Relaxed structures from a DFT study of these cases:
- an O vacancy with added 2 H near the interface of amorphous HfO2 on amorphous InGaZnO4
- an O vacancy near the interface of amorphous HfO2 on amorphous InGaZnO4

They can include metastable forms and reference structures, such as a clean host or a free molecule. Learned potentials proposed many of the starting structures, and made any amorphous part.

A periodic cell (Ga20H2Hf40In20O159Zn20, charge +4), relaxed in r2SCAN:
261
Lattice="11 0 0 0 11 0 0 0 26.3517" pbc="T T T"
O 7.905 0.98 0.032
O 6.095 8.348 0.058
In 1.735 9.285 0.241
O 4.392 5.673 0.413
O 5.22 0.038 0.461
Ga 0.869 4.32 0.73
O 3.467 8.246 0.655
O 10.345 5.548 0.788
In 9.502 2.128 0.915
Zn 5.264 1.981 0.995
O 0.23 7.922 1.105
O 7.661 9.737 1.506
Zn 7.028 7.5 1.566
O 7.215 5.422 1.653
In 4.86 9.549 1.835
In 1.918 1.025 1.944
In 9.728 9.538 1.868
O 0.779 10.265 1.866
O 0.842 2.854 2.022
O 1.853 5.385 1.962
Zn 7.285 0.54 2.078
O 3.709 2.136 2.205
Ga 9.028 5.492 2.207
In 3.662 6.587 2.175
O 6.681 2.394 2.329
O 8.826 7.443 2.296
Ga 0.702 6.791 2.498
O 9.267 3.646 2.633
O 9.27 0.83 2.659
O 5.394 7.723 2.736
Zn 6.218 4.183 2.829
O 3.242 10.443 2.845
Zn 2.956 3.763 2.858
O 2.041 7.827 3.157
O 4.554 4.886 3.43
O 5.891 10.829 3.432
O 10.496 5.92 3.612
Ga 1.661 9.615 3.589
Zn 4.285 0.933 3.719
Zn 8.181 2.431 3.831
In 0.141 3.845 3.801
O 10.382 9.28 3.947
O 1.26 0.621 4.099
O 7.723 5.941 4.478
In 9.161 7.587 4.5
In 10.232 0.373 4.599
O 2.047 4.01 4.576
In 5.861 7.117 4.668
Ga 6.873 10.339 4.882
O 6.826 3.217 5.05
O 3.764 6.844 4.987
O 7.316 8.603 5.013
O 10.225 2.628 5.191
O 8.22 0.629 5.252
O 3.799 1.724 5.408
In 3.734 4.798 5.481
O 2.142 9.476 5.457
Ga 7.333 4.779 5.852
In 2.073 0.646 6.083
Zn 5.5 2.129 6.064
Ga 3.086 8.054 6.14
O 5.72 5.589 6.316
O 6.061 0.066 6.4
O 9.975 7.542 6.454
O 0.03 10.78 6.524
Zn 0.44 8.842 6.679
O 4.785 8.535 6.807
Ga 10.644 3.079 6.925
Ga 7.818 0.969 7.089
O 0.153 4.792 7.337
O 8.418 4.869 7.34
O 1.858 7.512 7.396
O 3.351 4.486 7.518
Ga 9.815 6.09 7.513
O 1.031 1.974 7.64
Zn 5.746 7.035 7.623
Ga 4.933 10.188 7.555
O 6.502 2.209 7.744
O 9.242 2.162 7.772
O 3.235 10.887 7.796
Zn 1.818 5.661 7.874
O 8.553 10.653 8.161
In 10.492 0.46 8.479
O 7.34 7.299 8.666
In 7.792 3.469 8.909
O 0.697 9.629 8.893
Zn 2.242 2.444 8.98
Ga 4.376 4.629 9.084
O 4.622 6.624 9.191
O 5.803 10.43 9.17
O 10.327 6.633 9.284
In 7.658 9.217 9.266
Ga 2.442 10.175 9.312
Zn 5.561 1.453 9.418
O 4.018 2.796 9.583
O 6.157 4.582 9.778
O 2.555 5.598 9.887
Ga 10.997 8.279 9.925
O 9.32 3.9 10.237
O 3.656 9.093 10.18
O 2.062 0.64 10.336
O 7.233 2.002 10.383
O 10.232 1.027 10.533
In 6.35 6.62 10.461
Ga 3.325 7.279 10.454
O 9.395 8.961 10.527
Ga 9.57 5.639 10.645
O 1.599 3.167 10.889
O 1.437 7.827 11.047
O 6.625 8.748 11.143
Ga 5.117 9.966 11.127
O 5.053 0.845 11.343
Ga 1.645 4.971 11.299
In 8.408 0.791 11.549
In 3.305 1.953 11.6
In 10.623 2.904 11.632
O 8.159 6.356 11.596
Zn 0.756 0.243 11.755
O 10.887 5.101 11.819
Zn 6.121 2.699 11.912
O 4.668 6.684 11.961
O 4.469 3.582 12.461
In 8.751 8.46 12.451
O 0.024 9.75 12.675
O 2.181 5.829 12.847
Ga 0.987 8.202 12.83
O 4.591 9.593 12.862
Ga 3.964 5.265 12.976
O 7.531 2.051 13.085
O 8.171 10.421 13.057
O 2.411 0.84 13.164
O 10.614 1.47 13.163
O 10.467 7.223 13.226
Zn 7.694 5.594 13.286
H 8.794 3.357 13.497
Zn 5.534 8.139 13.535
O 1.017 3.6 13.695
O 9.194 4.223 13.758
O 7.409 7.549 13.899
Hf 0.145 5.397 13.989
Zn 10.033 10.712 14.041
Zn 3.3 10.245 14.056
O 2.154 8.443 14.233
Hf 1.395 1.895 14.588
O 6.75 4.69 14.606
Hf 7.243 0.96 14.772
O 4.061 5.44 14.822
H 7.593 7.634 14.865
O 5.608 2.152 15.379
O 4.876 8.066 15.388
O 0.429 0.17 15.481
O 9.792 5.831 15.498
Hf 3.058 7.19 15.475
O 1.35 5.922 15.606
O 8.76 10.908 15.569
O 3.031 2.456 15.738
O 5.88 10.677 15.662
O 8.423 2.389 15.762
Hf 5.17 4.054 15.788
Hf 8.418 4.372 15.892
O 2.974 10.629 15.933
O 0.432 2.637 16.32
Hf 9.915 1.231 16.649
Hf 4.431 0.91 16.678
O 7.556 7.794 16.819
Hf 1.189 9.728 16.843
Hf 5.976 9.075 16.92
O 6.755 4.729 17.082
O 2.507 8.073 17.142
O 10.693 8.091 17.068
Hf 10.993 6.08 17.2
Hf 2.08 3.182 17.518
O 4.178 4.056 17.538
O 9.667 4.458 17.521
O 10.299 10.565 17.809
O 5.862 1.524 18.052
O 5.104 7.558 18.064
Hf 8.985 8.733 18.132
O 4.74 10.166 18.218
O 3.334 1.78 18.278
O 1.543 5.016 18.266
O 7.411 10.019 18.305
O 9.291 1.855 18.435
Hf 6.595 6.289 18.385
O 1.944 10.327 18.475
O 0.955 2.29 18.974
Hf 3.463 8.603 19.073
Hf 5.123 3.14 19.246
Hf 10.126 3.578 19.338
O 10.534 6.127 19.263
O 8.144 7.18 19.252
Hf 6.314 0.31 19.744
O 5.667 5.201 19.691
O 1.657 7.822 19.724
Hf 9.832 0.356 19.768
Hf 2.519 0.795 19.896
O 9.955 9.14 19.891
O 6.808 2.454 20.219
O 8.579 4.58 20.19
Hf 1.342 5.85 20.264
O 4.558 1.283 20.424
O 4.248 7.573 20.636
O 3.096 9.945 20.623
O 8.127 0.055 20.741
O 0.589 0.153 20.75
O 4.013 3.775 20.792
O 9.738 2.162 20.873
O 0.377 4.16 20.882
Hf 9.244 6.411 20.917
Hf 0.704 9.073 21.131
O 6.007 9.882 21.383
O 2.28 1.99 21.538
Hf 4.611 5.675 21.608
O 0.108 6.996 21.673
Hf 7.662 3.509 21.756
O 2.497 5.904 21.91
O 8.035 7.713 21.853
Hf 0.409 2.295 22.028
O 6.518 5.168 22.167
Hf 4.22 9.181 22.284
Hf 7.923 9.681 22.344
Hf 4.166 2.319 22.394
O 10.11 9.517 22.532
O 2.094 8.636 22.572
O 8.925 5.314 22.688
O 4.058 0.188 22.851
O 6.226 2.44 22.874
O 5.098 7.315 23.054
O 4.165 4.274 23.213
O 8.793 2.791 23.321
Hf 1.556 6.894 23.439
O 0.604 0.809 23.504
Hf 7.223 6.644 23.507
O 0.489 3.417 23.636
O 8.511 0.026 23.947
O 7.218 8.709 24.024
O 3.314 2.093 24.344
Hf 9.701 4.365 24.418
Hf 10.391 10.385 24.398
O 0.086 5.995 24.527
O 3.994 9.21 24.486
O 6.129 0.281 24.555
Hf 7.332 1.952 24.589
O 2.965 6.295 24.673
Hf 4.144 0.189 24.887
O 5.911 5.786 24.861
O 0.624 8.594 24.872
Hf 1.229 1.99 25.088
O 8.549 6.275 25.079
Hf 3.997 4.296 25.194
Hf 4.604 7.37 25.322
O 5.584 3.04 25.74
O 8.24 3.56 25.655
Hf 10.171 7.243 25.83
Hf 7.274 9.972 25.754
O 9.282 9.176 25.851
O 10.798 0.708 25.954
O 10.745 3.248 25.97
O 2.261 3.658 26.035
O 2.403 0.352 26.13
Zn 6.819 4.76 26.246

A periodic cell (Ga20H2Hf40In20O159Zn20, charge +4), relaxed in r2SCAN:
261
Lattice="11 0 0 0 11 0 0 0 26.3517" pbc="T T T"
O 7.916 0.981 0.021
O 6.106 8.348 0.053
In 1.739 9.281 0.249
O 4.394 5.674 0.419
O 5.222 0.036 0.458
Ga 0.864 4.32 0.733
O 3.472 8.242 0.658
O 10.338 5.545 0.787
In 9.503 2.134 0.923
Zn 5.261 1.983 1
O 0.233 7.919 1.103
O 7.663 9.742 1.499
Zn 7.029 7.502 1.574
O 7.213 5.423 1.663
In 4.857 9.55 1.836
In 1.908 1.023 1.948
In 9.726 9.541 1.873
O 0.772 10.265 1.863
O 0.829 2.851 2.02
O 1.852 5.385 1.959
Zn 7.285 0.543 2.07
O 3.702 2.129 2.2
Ga 9.026 5.495 2.215
In 3.666 6.581 2.197
O 6.695 2.396 2.307
O 8.831 7.45 2.292
Ga 0.703 6.789 2.498
O 9.266 3.647 2.641
O 9.273 0.825 2.657
O 5.399 7.727 2.74
O 3.233 10.437 2.84
Zn 2.953 3.756 2.86
Zn 6.228 4.175 2.853
O 2.038 7.83 3.151
O 4.548 4.868 3.42
O 5.885 10.835 3.415
O 10.495 5.921 3.612
Ga 1.65 9.615 3.595
Zn 4.269 0.923 3.72
Zn 8.184 2.42 3.833
In 0.138 3.845 3.808
O 10.389 9.279 3.947
O 1.257 0.617 4.102
O 7.726 5.957 4.472
In 9.17 7.59 4.508
In 10.23 0.372 4.608
O 2.043 4.014 4.574
In 5.86 7.144 4.684
Ga 6.872 10.351 4.864
O 6.806 3.236 5.011
O 3.757 6.83 4.952
O 7.329 8.62 4.998
O 8.213 0.645 5.242
O 10.228 2.621 5.197
O 3.781 1.722 5.4
In 3.74 4.79 5.479
O 2.139 9.47 5.456
Ga 7.329 4.785 5.833
Zn 5.484 2.136 6.047
In 2.066 0.64 6.095
Ga 3.076 8.032 6.114
O 5.719 5.593 6.297
O 6.042 0.073 6.367
O 9.968 7.538 6.468
O 0.026 10.773 6.526
Zn 0.442 8.833 6.704
O 4.791 8.511 6.756
Ga 10.641 3.066 6.936
Ga 7.797 0.964 7.087
O 0.136 4.784 7.342
O 8.398 4.872 7.333
O 1.861 7.485 7.376
O 3.363 4.463 7.511
Ga 9.805 6.088 7.534
Ga 4.923 10.165 7.516
Zn 5.738 7.022 7.627
O 1.019 1.96 7.664
O 6.484 2.22 7.716
O 9.228 2.153 7.768
O 3.224 10.861 7.791
Zn 1.818 5.63 7.864
O 8.543 10.636 8.138
In 10.472 0.444 8.485
O 7.324 7.263 8.683
In 7.779 3.476 8.879
O 0.683 9.61 8.886
Zn 2.207 2.391 9.047
Ga 4.348 4.601 9.113
O 5.808 10.394 9.106
O 4.62 6.553 9.156
O 10.305 6.626 9.305
In 7.647 9.196 9.251
Ga 2.435 10.151 9.314
Zn 5.528 1.394 9.402
O 4.006 2.77 9.592
O 6.135 4.509 9.942
O 2.511 5.57 9.87
Ga 10.973 8.274 9.942
O 3.657 9.049 10.145
O 9.29 3.893 10.235
O 2.056 0.614 10.35
O 7.188 2.003 10.307
Ga 3.312 7.237 10.435
O 10.189 1.02 10.544
In 6.326 6.618 10.498
O 9.379 8.98 10.536
Ga 9.54 5.632 10.673
O 1.608 3.133 10.934
O 1.432 7.848 11.043
O 6.615 8.756 11.117
Ga 5.088 9.903 11.135
O 5.036 0.755 11.287
Ga 1.635 4.947 11.311
In 8.312 0.83 11.509
In 3.369 1.932 11.629
In 10.601 2.889 11.618
O 8.139 6.355 11.601
Zn 6.208 3.035 11.728
Zn 0.737 0.244 11.75
O 10.874 5.063 11.821
O 4.577 6.636 11.838
O 4.477 3.608 12.467
In 8.725 8.505 12.465
O 10.998 9.758 12.683
Ga 0.986 8.215 12.828
O 2.151 5.848 12.851
O 4.591 9.527 12.89
O 7.51 2.191 13.012
Ga 3.944 5.297 12.954
O 8.112 10.525 13.057
O 2.446 0.846 13.188
O 10.665 1.487 13.178
O 10.489 7.215 13.203
Zn 7.707 5.841 13.424
H 8.742 3.498 13.452
O 1.04 3.63 13.732
Zn 5.796 8.407 13.727
O 9.192 4.313 13.788
Hf 0.149 5.422 13.988
O 7.522 7.697 13.963
Zn 10.021 10.743 14.03
Zn 3.306 10.251 14.052
O 2.13 8.486 14.256
Hf 1.394 1.911 14.576
O 6.772 4.747 14.63
Hf 7.256 1.038 14.694
O 4.082 5.49 14.801
O 5.622 2.207 15.36
O 0.434 0.18 15.491
O 9.812 5.885 15.528
Hf 3.081 7.225 15.456
O 4.887 8.131 15.462
O 8.751 10.96 15.54
O 1.375 5.951 15.618
O 5.897 10.734 15.647
O 8.44 2.427 15.73
H 7.775 7.704 15.717
O 3.039 2.467 15.751
Hf 5.198 4.111 15.773
Hf 8.445 4.408 15.886
O 3.007 10.651 15.942
O 0.446 2.64 16.329
Hf 4.436 0.982 16.645
Hf 9.913 1.252 16.637
O 7.641 7.842 16.696
Hf 1.234 9.75 16.823
Hf 5.964 9.171 16.946
O 6.782 4.768 17.097
O 2.543 8.084 17.15
O 10.731 8.122 17.075
Hf 0.027 6.102 17.199
Hf 2.082 3.195 17.52
O 4.21 4.069 17.537
O 9.709 4.468 17.514
O 10.295 10.594 17.819
O 5.868 1.525 18.049
O 5.182 7.594 18.09
Hf 9.078 8.781 18.165
O 4.746 10.184 18.238
O 3.347 1.806 18.288
O 1.564 5.025 18.283
O 7.425 9.986 18.291
O 9.296 1.884 18.431
Hf 6.587 6.259 18.447
O 1.951 10.345 18.474
O 0.959 2.297 18.985
Hf 3.476 8.603 19.084
Hf 5.113 3.129 19.247
O 8.169 7.201 19.184
Hf 10.132 3.607 19.332
O 10.549 6.145 19.267
Hf 6.321 0.321 19.75
O 5.664 5.188 19.729
O 1.667 7.835 19.729
Hf 9.854 0.404 19.773
Hf 2.525 0.805 19.896
O 9.985 9.158 19.901
O 6.812 2.453 20.216
O 8.567 4.605 20.171
Hf 1.354 5.862 20.273
O 4.565 1.28 20.427
O 4.25 7.564 20.639
O 3.09 9.945 20.63
O 8.146 0.056 20.722
O 0.602 0.171 20.757
O 4.015 3.771 20.804
O 9.737 2.191 20.879
O 0.377 4.18 20.886
Hf 9.257 6.426 20.913
Hf 0.738 9.092 21.148
O 6.016 9.893 21.378
O 2.288 1.996 21.544
Hf 4.607 5.669 21.638
O 0.117 7.013 21.677
Hf 7.669 3.515 21.752
O 8.029 7.718 21.825
O 2.498 5.907 21.925
Hf 0.418 2.314 22.031
O 6.523 5.166 22.182
Hf 4.231 9.186 22.294
Hf 7.937 9.688 22.338
Hf 4.172 2.319 22.405
O 10.122 9.521 22.529
O 2.111 8.642 22.586
O 8.94 5.323 22.673
O 4.064 0.188 22.854
O 6.233 2.444 22.866
O 5.104 7.317 23.058
O 4.167 4.274 23.226
O 8.792 2.804 23.324
O 0.602 0.819 23.501
Hf 7.227 6.649 23.506
Hf 1.556 6.901 23.455
O 0.496 3.428 23.639
O 8.518 0.031 23.936
O 7.231 8.713 24.011
O 3.316 2.09 24.348
Hf 9.7 4.372 24.424
Hf 10.393 10.391 24.4
O 0.089 5.997 24.535
O 4.007 9.211 24.489
O 6.134 0.287 24.553
Hf 7.332 1.961 24.593
O 2.969 6.295 24.678
Hf 4.147 0.189 24.895
O 5.921 5.795 24.867
O 0.629 8.594 24.873
Hf 1.23 1.99 25.091
O 8.555 6.275 25.068
Hf 3.994 4.299 25.21
Hf 4.609 7.369 25.334
O 5.583 3.04 25.74
O 8.238 3.568 25.658
Hf 7.278 9.975 25.75
Hf 10.171 7.247 25.835
O 9.284 9.179 25.844
O 10.802 0.708 25.953
O 10.742 3.247 25.966
O 2.26 3.657 26.04
O 2.403 0.348 26.128
Zn 6.815 4.762 26.259

A periodic cell (Ga20H2Hf40In20O159Zn20, charge +2), relaxed in r2SCAN:
261
Lattice="11 0 0 0 11 0 0 0 26.3517" pbc="T T T"
O 7.925 1.043 0.047
O 6.069 8.386 0.092
In 1.719 9.299 0.258
O 4.369 5.706 0.405
O 5.201 0.082 0.47
O 3.451 8.268 0.649
Ga 0.824 4.32 0.71
O 10.313 5.549 0.792
In 9.584 2.087 0.95
Zn 5.207 2.024 1.011
O 0.208 7.918 1.115
O 7.643 9.783 1.512
O 7.173 5.416 1.648
Zn 6.958 7.475 1.59
In 4.839 9.572 1.826
In 1.879 1.026 1.943
In 9.694 9.525 1.874
O 0.737 10.275 1.867
Zn 7.251 0.596 2.044
O 0.713 2.813 1.975
O 1.813 5.367 1.958
O 3.64 2.151 2.218
Ga 8.987 5.494 2.195
In 3.627 6.605 2.164
O 8.773 7.446 2.283
O 6.61 2.427 2.35
Ga 0.666 6.781 2.507
O 9.212 3.653 2.649
O 9.24 0.845 2.691
O 5.339 7.746 2.774
O 3.198 10.441 2.849
Zn 2.936 3.793 2.862
Zn 6.191 4.224 2.903
O 2.004 7.836 3.137
O 4.493 4.919 3.442
O 5.839 10.868 3.398
O 10.443 5.919 3.608
Ga 1.617 9.619 3.61
Zn 4.214 0.936 3.743
Zn 8.114 2.429 3.831
In 0.076 3.829 3.8
O 10.325 9.28 3.944
O 1.218 0.604 4.124
O 1.98 4.002 4.549
O 7.61 5.984 4.474
In 9.079 7.592 4.487
In 10.185 0.367 4.638
In 5.738 7.188 4.751
Ga 6.81 10.368 4.848
O 6.753 3.269 5.019
O 3.626 6.842 5.023
O 7.255 8.639 4.987
O 8.154 0.662 5.236
O 10.222 2.616 5.233
O 3.725 1.737 5.421
In 3.636 4.803 5.507
O 2.038 9.454 5.485
Ga 7.243 4.826 5.856
Zn 5.443 2.138 6.047
In 1.987 0.643 6.145
Ga 2.971 8.038 6.207
O 5.615 5.608 6.315
O 5.968 0.063 6.353
O 9.919 7.549 6.415
O 10.909 10.798 6.584
Zn 0.332 8.881 6.714
O 4.722 8.494 6.779
Ga 10.665 3.052 6.97
Ga 7.758 0.942 7.075
O 8.375 4.927 7.301
O 0.082 4.787 7.393
O 3.19 4.484 7.519
Ga 9.784 6.13 7.519
O 1.751 7.535 7.486
Ga 4.873 10.156 7.532
O 0.994 1.921 7.703
O 6.505 2.214 7.684
Zn 5.554 6.963 7.734
O 9.205 2.178 7.8
O 3.166 10.84 7.782
Zn 1.708 5.673 8.007
O 8.447 10.624 8.156
In 10.307 0.497 8.648
O 7.168 7.295 8.724
In 7.831 3.526 8.85
O 0.616 9.8 9.009
Ga 4.17 4.575 9.094
O 5.756 10.466 9.112
Zn 2.109 2.256 9.208
O 4.407 6.525 9.25
O 10.319 6.779 9.233
Zn 5.559 1.475 9.329
In 7.58 9.185 9.339
Ga 2.413 10.153 9.35
O 6.033 4.583 9.413
O 3.959 2.702 9.65
Ga 10.915 8.416 10.031
O 3.639 8.959 9.976
O 2.438 5.301 10.093
O 6.995 2.326 10.403
O 9.137 4.117 10.403
O 2.342 0.598 10.485
In 6.276 6.518 10.525
Ga 3.108 7.176 10.512
O 9.319 9.135 10.6
O 9.724 1.079 10.737
O 0.917 2.787 10.721
Ga 9.693 5.814 10.697
O 1.394 7.922 11.036
Ga 4.929 9.775 11.105
O 6.45 8.67 11.175
Ga 1.421 4.383 11.316
Zn 6.214 3.876 11.383
O 5.441 0.519 11.475
In 7.684 0.745 11.545
Zn 0.619 0.764 11.507
O 8.421 6.702 11.616
In 3.797 1.78 11.694
O 0.056 5.444 11.867
O 4.268 6.594 11.952
In 9.74 2.973 12.119
O 4.53 3.649 12.347
In 8.678 8.586 12.585
O 0.486 10.116 12.553
O 4.06 9.34 12.702
Zn 7.226 5.667 12.834
Ga 1.203 8.46 12.911
Ga 3.601 5.165 12.989
O 7.94 2.183 13.097
O 1.974 4.105 13.168
O 8.006 10.488 13.182
O 0.114 1.812 13.257
Zn 5.226 7.932 13.272
O 2.939 1.055 13.419
O 10.485 7.713 13.391
O 2.06 6.788 13.456
H 7.261 3.507 13.78
O 9.749 4.356 13.837
O 7.139 7.473 13.797
Hf 0.123 5.891 13.963
Zn 10.764 10.923 14.075
Zn 3.367 10.308 14.193
O 7.062 4.357 14.29
Hf 1.755 2.332 14.359
O 4.151 5.476 14.734
Hf 7.745 0.941 14.801
H 7.235 7.523 14.766
O 1.852 8.945 14.785
O 4.745 8.066 15.186
O 5.965 2.259 15.319
O 9.446 0.094 15.429
Hf 2.907 7.223 15.359
O 1.073 0.494 15.635
O 9.832 6.179 15.587
O 3.407 2.724 15.674
Hf 5.31 4.128 15.664
Hf 8.746 4.463 15.686
O 1.386 5.81 15.714
O 8.812 2.462 15.782
O 6.445 10.839 15.892
O 0.774 3.037 15.999
O 3.876 10.502 16.055
Hf 4.774 1.187 16.608
Hf 10.433 1.512 16.719
O 6.944 5.092 16.676
Hf 5.604 9.17 16.671
Hf 1.2 9.719 16.789
O 7.366 8.173 16.883
O 10.707 8.191 17.139
Hf 0.101 6.186 17.248
O 2.45 8.018 17.155
Hf 2.269 3.387 17.403
O 9.904 4.456 17.4
O 4.507 4.127 17.484
O 10.565 10.694 17.781
O 4.95 7.503 17.889
O 5.995 1.571 18.125
Hf 8.962 8.838 18.086
O 3.445 1.925 18.226
Hf 6.559 6.402 18.201
O 1.766 5.134 18.331
O 2.239 10.323 18.333
O 9.344 1.933 18.376
O 0.902 2.351 18.499
O 5.095 10.031 18.507
O 7.964 10.469 18.621
Hf 3.482 8.592 19.028
O 8.174 7.198 19.113
Hf 5.213 3.19 19.257
Hf 10.17 3.623 19.291
O 10.588 6.056 19.279
O 5.806 5.249 19.6
Hf 9.676 0.375 19.676
O 1.659 7.858 19.746
Hf 6.372 0.285 19.814
Hf 2.613 0.768 19.778
O 9.963 9.098 19.89
O 8.64 4.613 20.188
O 6.858 2.513 20.252
Hf 1.395 5.859 20.285
O 4.598 1.317 20.419
O 0.592 0.178 20.576
O 4.27 7.571 20.608
O 3.118 9.971 20.615
O 9.802 2.179 20.794
O 4.067 3.845 20.771
O 0.533 4.064 20.786
Hf 9.24 6.478 20.85
O 8.134 0.194 21.001
Hf 0.692 9.137 21.084
O 2.309 1.98 21.42
O 6.029 9.87 21.436
Hf 4.647 5.72 21.578
Hf 7.694 3.554 21.745
O 0.106 6.979 21.676
O 8.016 7.738 21.831
O 2.534 5.941 21.934
Hf 0.44 2.24 21.962
O 6.526 5.196 22.162
Hf 4.216 9.212 22.271
Hf 4.171 2.346 22.359
Hf 7.938 9.702 22.381
O 10.125 9.521 22.55
O 2.083 8.677 22.561
O 8.937 5.344 22.654
O 4.08 0.224 22.846
O 6.234 2.478 22.889
O 5.098 7.346 23.049
O 4.166 4.295 23.202
O 8.845 2.766 23.258
Hf 1.545 6.938 23.417
O 0.638 0.781 23.476
Hf 7.232 6.665 23.5
O 0.497 3.391 23.579
O 8.531 0.03 24.01
O 7.23 8.71 24.068
O 3.288 2.115 24.313
Hf 9.704 4.378 24.354
Hf 10.42 10.38 24.399
Hf 7.382 1.95 24.542
O 0.103 5.994 24.532
O 4.001 9.248 24.48
O 6.143 0.299 24.57
O 2.957 6.339 24.668
Hf 4.149 0.224 24.881
O 5.911 5.831 24.863
O 0.628 8.601 24.883
Hf 1.224 2.015 25.045
O 8.563 6.311 25.05
Hf 3.965 4.33 25.176
Hf 4.601 7.401 25.304
O 8.175 3.63 25.512
O 5.518 3.083 25.768
Hf 10.171 7.241 25.825
Hf 7.286 9.993 25.77
O 10.82 0.723 25.94
O 10.702 3.262 25.924
O 9.296 9.19 25.879
O 2.229 3.673 26.025
O 2.404 0.363 26.126
Zn 6.76 4.738 26.248
